Relaxed crystal structures

NiTe (P63/mmc), relaxed in PBEsol:
{"group": "P6_3/mmc", "cell": {"a": 3.972, "c": 5.179}, "sites": [["Ni", "2a", 0, 0, 0], ["Te", "2c", "1/3", "2/3", 0.25]]}

Cs2Te (Pnma), no spin, relaxed in r2SCAN:
{"group": "Pnma", "cell": {"a": 9.406, "b": 5.85, "c": 11.607}, "sites": [["Cs", "4c", 0.031, 0.25, 0.1768], ["Cs", "4c", 0.1497, 0.25, 0.5721], ["Te", "4c", 0.2448, 0.25, 0.8856]]}

KNi2TeS (I4mm), relaxed in r2SCAN:
{"group": "I4mm", "cell": {"a": 3.745, "c": 14.841}, "sites": [["K", "2a", 0, 0, 0], ["Ni", "4b", 0, 0.5, 0.2939], ["Te", "2a", 0, 0, 0.677], ["S", "2a", 0, 0, 0.3794]]}

KNi4Te2Se2 (I4/mmm), relaxed in r2SCAN:
{"group": "I4/mmm", "cell": {"a": 3.775, "c": 26.158}, "sites": [["K", "2a", 0, 0, 0], ["Ni", "8g", 0, 0.5, 0.1327], ["Te", "4e", 0, 0, 0.1969], ["Se", "4e", 0, 0, 0.4223]]}

KNi2TeSe (P4/mmm), relaxed in r2SCAN:
{"group": "P4/mmm", "cell": {"a": 3.858, "c": 14.799}, "sites": [["K", "1a", 0, 0, 0], ["K", "1d", 0.5, 0.5, 0.5], ["Ni", "4i", 0, 0.5, 0.2699], ["Te", "2h", 0.5, 0.5, 0.1578], ["Se", "2g", 0, 0, 0.3647]]}
